Relaxed structures from a DFT study of iPrOH adsorbed on fluorinated monoclinic HfO2(-111), with 18.3 F per nm²

They can include metastable forms and reference structures, such as a clean host or a free molecule. Learned potentials proposed many of the starting structures, and made any amorphous part.

A slab (C3F48H8Hf36O49), relaxed in r2SCAN+rVV10 with the first 48 atoms held:
144
Lattice="11.8704 0 0 -4.9449 11.0328 0 0 0 32" pbc="T T F"
F 9.338 1.95 5.002
F 3.736 5.632 5
F -1.868 9.308 5
F 0.893 5.012 5.549
F 6.496 1.331 5.55
F 7.156 8.689 5.55
F 2.478 2.905 5.79
F 8.741 6.584 5.793
F 3.136 10.257 5.793
F -0.059 2.375 5.91
F 6.208 6.051 5.912
F 0.603 9.726 5.913
F 7.902 3.656 6.112
F 2.297 7.333 6.113
F -3.308 11.009 6.113
F 10.588 0.273 6.436
F 4.982 3.952 6.436
F -0.624 7.63 6.437
O 4.238 0.622 6.831
Hf 9.644 2.478 6.787
O -1.368 4.301 6.831
Hf 4.039 6.155 6.787
O 4.898 7.978 6.832
Hf -1.566 9.832 6.787
Hf 6.326 0.195 7.047
Hf 0.721 3.875 7.045
Hf 6.986 7.552 7.046
Hf 3.796 2.488 7.232
Hf -1.809 6.166 7.234
Hf 4.457 9.844 7.234
F 8.348 0.873 7.5
F 2.743 4.551 7.499
F -2.862 8.229 7.502
Hf 0.484 0.349 7.714
Hf 6.749 4.027 7.713
Hf 1.143 7.705 7.713
F 1.806 2.053 7.871
O 5.873 2.157 7.941
F 8.072 5.729 7.873
O 0.267 5.835 7.941
F 2.467 9.407 7.875
O 6.533 9.512 7.942
O -0.677 2.062 8.205
O 5.588 5.74 8.205
O -0.017 9.419 8.206
O 8.494 3.226 8.455
O 2.889 6.904 8.455
O -2.716 10.583 8.455
O 3.814 2.921 9.162
O -1.796 6.588 9.19
O 4.473 10.261 9.175
O 6.604 0.201 9.48
O 0.99 3.889 9.486
O 7.277 7.564 9.518
O 0.217 0.244 9.817
O 6.478 3.933 9.817
O 0.868 7.608 9.821
Hf 5.508 1.971 10.084
Hf -0.114 5.663 10.132
Hf 6.15 9.334 10.113
O 4.203 0.423 10.246
Hf -0.294 2.313 10.279
O -1.395 4.095 10.285
Hf 5.987 6.002 10.311
O 4.867 7.777 10.266
Hf 0.372 9.671 10.294
O 9.627 1.683 10.506
Hf 8.524 3.464 10.507
O 4.041 5.365 10.55
Hf 2.927 7.147 10.513
O -1.582 9.041 10.54
Hf -2.67 10.831 10.487
Hf 8.364 0.126 10.729
Hf 2.747 3.812 10.7
Hf -2.83 7.455 10.762
O 1.76 1.855 10.971
O 8.036 5.518 11.008
O 2.428 9.204 10.979
O 7.234 1.896 11.334
O 1.652 5.587 11.337
O -3.961 9.258 11.375
O 4.42 2.842 11.622
O -1.181 6.516 11.712
O 5.117 10.236 11.662
O -0.284 2.498 12.338
O 0.418 9.981 12.329
O 6.051 6.325 12.358
O 2.593 0.036 12.592
O 8.87 3.649 12.583
O 3.28 7.397 12.62
O 2.371 3.613 12.832
F 6.387 3.766 12.906
O -3.231 7.274 12.944
F 0.817 7.438 12.95
O 3.02 10.988 12.86
Hf 1.477 1.77 13.064
Hf 7.756 5.412 13.098
Hf 2.137 9.133 13.06
F 0.149 0.031 13.174
F 5.484 1.248 13.318
F -0.025 4.849 13.326
F 6.157 8.698 13.455
Hf 4.418 3.292 13.562
Hf -3.575 9.294 13.552
Hf 7.514 1.959 13.704
Hf 1.991 5.59 13.729
Hf -1.098 6.971 13.745
Hf 5.034 10.672 13.675
O -1.548 8.879 13.756
O 4.083 5.184 13.858
O 9.56 1.542 13.965
Hf -1.398 3.31 13.996
Hf -0.738 10.704 14.044
Hf 4.883 7.03 14.061
F -2.268 5.342 14.235
F 3.245 1.792 14.356
F 3.837 9.154 14.381
F 0.377 2.224 14.681
F 6.647 5.87 14.71
F 0.965 9.462 14.678
F 8.173 3.506 14.856
F -2.825 10.694 14.894
F 5.705 2.91 15.021
F 0.418 6.432 15.001
F 2.834 6.994 14.959
F 7.334 0.816 15.214
F 1.973 4.383 15.216
F 7.891 8.441 15.246
F 5.938 10.508 15.351
F -1.199 3.729 15.841
O -1.79 7.303 15.815
F 4.517 0.107 15.854
F 5.201 7.508 15.861
H -2.629 7.808 15.884
H 8.581 5.291 16.816
H -0.878 5.788 16.85
C -1.578 6.582 17.096
C 8.969 6.005 17.542
H 8.228 6.793 17.701
H -0.039 7.976 17.663
C -0.966 7.566 18.063
H -1.655 8.388 18.27
H 9.108 5.476 18.486
H -0.743 7.062 19.005

A slab (C3F48H8Hf36O49), relaxed in r2SCAN+rVV10 with the first 48 atoms held:
144
Lattice="11.8704 0 0 -4.9449 11.0328 0 0 0 32" pbc="T T F"
F 9.338 1.95 5.002
F 3.736 5.632 5
F -1.868 9.308 5
F 0.893 5.012 5.549
F 6.496 1.331 5.55
F 7.156 8.689 5.55
F 2.478 2.905 5.79
F 8.741 6.584 5.793
F 3.136 10.257 5.793
F -0.059 2.375 5.91
F 6.208 6.051 5.912
F 0.603 9.726 5.913
F 7.902 3.656 6.112
F 2.297 7.333 6.113
F -3.308 11.009 6.113
F 10.588 0.273 6.436
F 4.982 3.952 6.436
F -0.624 7.63 6.437
O 4.238 0.622 6.831
Hf 9.644 2.478 6.787
O -1.368 4.301 6.831
Hf 4.039 6.155 6.787
O 4.898 7.978 6.832
Hf -1.566 9.832 6.787
Hf 6.326 0.195 7.047
Hf 0.721 3.875 7.045
Hf 6.986 7.552 7.046
Hf 3.796 2.488 7.232
Hf -1.809 6.166 7.234
Hf 4.457 9.844 7.234
F 8.348 0.873 7.5
F 2.743 4.551 7.499
F -2.862 8.229 7.502
Hf 0.484 0.349 7.714
Hf 6.749 4.027 7.713
Hf 1.143 7.705 7.713
F 1.806 2.053 7.871
O 5.873 2.157 7.941
F 8.072 5.729 7.873
O 0.267 5.835 7.941
F 2.467 9.407 7.875
O 6.533 9.512 7.942
O -0.677 2.062 8.205
O 5.588 5.74 8.205
O -0.017 9.419 8.206
O 8.494 3.226 8.455
O 2.889 6.904 8.455
O -2.716 10.583 8.455
O 3.814 2.907 9.173
O -1.792 6.598 9.165
O 4.472 10.268 9.189
O 6.617 0.21 9.516
O 0.999 3.878 9.477
O 7.256 7.566 9.489
O 0.208 0.252 9.822
O 6.482 3.923 9.817
O 0.872 7.61 9.816
Hf 5.492 1.979 10.11
Hf -0.097 5.649 10.085
Hf 6.15 9.34 10.132
O -1.402 4.101 10.245
O 4.205 0.423 10.264
Hf -0.287 2.316 10.291
Hf 5.972 5.992 10.284
O 4.869 7.772 10.283
Hf 0.38 9.68 10.307
O 9.631 1.687 10.542
Hf 8.539 3.477 10.489
O 4.023 5.36 10.509
Hf 2.92 7.14 10.507
O -1.566 9.042 10.548
Hf -2.678 10.823 10.513
Hf 2.759 3.804 10.724
Hf -2.859 7.488 10.704
Hf 8.381 0.104 10.76
O 1.769 1.848 10.977
O 8.023 5.531 10.977
O 2.43 9.197 11
O 1.629 5.572 11.331
O -3.954 9.262 11.341
O 7.252 1.904 11.374
O -1.183 6.52 11.626
O 4.455 2.878 11.658
O 5.082 10.192 11.711
O -0.237 2.632 12.327
O 5.985 6.192 12.343
O 0.441 10.001 12.352
O 2.619 0.039 12.622
O 8.866 3.718 12.595
O 3.257 7.324 12.585
O -3.232 7.29 12.838
F 0.152 0.091 12.929
O 2.365 3.634 12.856
F 0.787 7.441 12.913
O 3.037 10.956 12.934
Hf 1.482 1.778 13.056
F 6.419 3.708 13.147
Hf 7.738 5.45 13.071
Hf 2.149 9.093 13.083
F -0.115 4.928 13.32
F 6.234 8.541 13.341
F 5.499 1.336 13.441
Hf 7.631 1.93 13.564
Hf -1.183 6.967 13.566
Hf 4.384 3.313 13.665
Hf 1.919 5.632 13.707
Hf -3.61 9.273 13.723
Hf 5.169 10.643 13.743
O 9.67 1.524 13.764
O -1.52 8.858 13.858
Hf -1.398 3.35 14.023
O 3.968 5.212 13.965
Hf 4.86 6.995 14.017
Hf -0.718 10.705 14.063
F 3.973 9.032 14.223
F 3.183 1.801 14.378
F -2.356 5.467 14.362
F 0.313 2.105 14.674
F 6.633 5.891 14.689
F 1.042 9.538 14.701
F 8.361 3.336 14.894
F 2.611 7.148 14.876
F 0.111 6.587 15.024
F 6.703 10.151 14.989
F -2.757 10.671 14.962
F 7.233 1.027 15.231
F 1.73 4.482 15.212
F 8.227 8.075 15.217
F 5.321 3.132 15.325
F 5.107 7.467 15.836
O 4.46 10.875 15.85
F 4.552 0.158 15.858
H 8.498 0.205 15.907
F -1.11 3.747 15.851
H 11.068 0.752 16.679
C 10.157 0.286 17.058
H 9.088 2.17 17.158
H 6.097 9.365 17.299
C 9.309 1.305 17.783
C 5.535 10.095 17.878
H 8.372 0.857 18.122
H 4.618 9.623 18.235
H 9.851 1.659 18.66
H 6.133 10.39 18.742

A slab (C3F48H8Hf36O49), relaxed in r2SCAN+rVV10 with the first 48 atoms held:
144
Lattice="11.8704 0 0 -4.9449 11.0328 0 0 0 32" pbc="T T F"
F 9.338 1.95 5.002
F 3.736 5.632 5
F -1.868 9.308 5
F 0.893 5.012 5.549
F 6.496 1.331 5.55
F 7.156 8.689 5.55
F 2.478 2.905 5.79
F 8.741 6.584 5.793
F 3.136 10.257 5.793
F -0.059 2.375 5.91
F 6.208 6.051 5.912
F 0.603 9.726 5.913
F 7.902 3.656 6.112
F 2.297 7.333 6.113
F -3.308 11.009 6.113
F 10.588 0.273 6.436
F 4.982 3.952 6.436
F -0.624 7.63 6.437
O 4.238 0.622 6.831
Hf 9.644 2.478 6.787
O -1.368 4.301 6.831
Hf 4.039 6.155 6.787
O 4.898 7.978 6.832
Hf -1.566 9.832 6.787
Hf 6.326 0.195 7.047
Hf 0.721 3.875 7.045
Hf 6.986 7.552 7.046
Hf 3.796 2.488 7.232
Hf -1.809 6.166 7.234
Hf 4.457 9.844 7.234
F 8.348 0.873 7.5
F 2.743 4.551 7.499
F -2.862 8.229 7.502
Hf 0.484 0.349 7.714
Hf 6.749 4.027 7.713
Hf 1.143 7.705 7.713
F 1.806 2.053 7.871
O 5.873 2.157 7.941
F 8.072 5.729 7.873
O 0.267 5.835 7.941
F 2.467 9.407 7.875
O 6.533 9.512 7.942
O -0.677 2.062 8.205
O 5.588 5.74 8.205
O -0.017 9.419 8.206
O 8.494 3.226 8.455
O 2.889 6.904 8.455
O -2.716 10.583 8.455
O 3.813 2.906 9.174
O -1.79 6.598 9.164
O 4.47 10.267 9.19
O 6.617 0.209 9.518
O 0.999 3.879 9.479
O 7.256 7.566 9.487
O 0.208 0.253 9.822
O 6.482 3.922 9.817
O 0.873 7.611 9.817
Hf 5.49 1.979 10.112
Hf -0.097 5.649 10.085
Hf 6.151 9.341 10.132
O -1.402 4.101 10.245
O 4.207 0.422 10.266
Hf -0.288 2.316 10.293
Hf 5.971 5.991 10.279
O 4.87 7.772 10.285
Hf 0.382 9.68 10.312
O 9.629 1.686 10.54
Hf 8.54 3.476 10.487
O 4.022 5.361 10.506
Hf 2.92 7.141 10.507
Hf -2.678 10.824 10.514
O -1.564 9.043 10.55
Hf 2.76 3.803 10.727
Hf -2.859 7.49 10.701
Hf 8.381 0.1 10.762
O 1.768 1.848 10.979
O 8.025 5.532 10.972
O 2.431 9.195 11.008
O 1.629 5.574 11.334
O -3.953 9.265 11.338
O 7.249 1.903 11.375
O -1.185 6.519 11.623
O 4.457 2.881 11.661
O 5.084 10.194 11.712
O -0.242 2.626 12.329
O 5.982 6.176 12.338
O 0.446 10.002 12.358
O 2.621 0.043 12.621
O 8.859 3.713 12.592
O 3.265 7.326 12.583
O -3.234 7.29 12.833
F 0.157 0.083 12.95
O 2.36 3.632 12.859
F 0.782 7.444 12.906
O 3.035 10.951 12.944
Hf 1.477 1.778 13.06
Hf 7.743 5.447 13.064
Hf 2.152 9.089 13.098
F 6.415 3.708 13.172
F -0.121 4.925 13.318
F 6.241 8.527 13.327
F 5.498 1.342 13.455
Hf 7.635 1.938 13.553
Hf -1.187 6.969 13.563
Hf 4.375 3.316 13.674
Hf 1.909 5.636 13.704
Hf -3.614 9.267 13.729
Hf 5.167 10.648 13.745
O 9.662 1.524 13.756
O -1.521 8.861 13.858
Hf -1.398 3.348 14.044
O 3.955 5.219 13.966
Hf 4.867 6.987 13.996
Hf -0.722 10.708 14.062
F 3.998 9.019 14.235
F 3.177 1.799 14.381
F -2.359 5.469 14.357
F 0.306 2.107 14.677
F 6.642 5.9 14.682
F 1.043 9.548 14.71
F 8.384 3.339 14.893
F 2.569 7.183 14.857
F 0.1 6.587 15.022
F 6.684 10.111 15.001
F -2.771 10.672 14.96
F 7.232 1.085 15.247
F 1.728 4.493 15.214
F 8.238 8.061 15.217
F 5.28 3.153 15.349
F 5.067 7.407 15.841
O 4.476 10.98 15.815
F 4.541 0.153 15.861
H 8.582 0.451 15.886
F -1.089 3.783 15.854
H 2.975 8.98 16.826
H 5.391 9.464 16.847
C 4.695 10.261 17.096
H 11.189 0.617 17.648
C 3.373 9.69 17.551
H 2.637 10.483 17.715
C 10.263 0.212 18.056
H 9.579 1.038 18.264
H 3.514 9.16 18.493
H 5.545 10.744 18.998
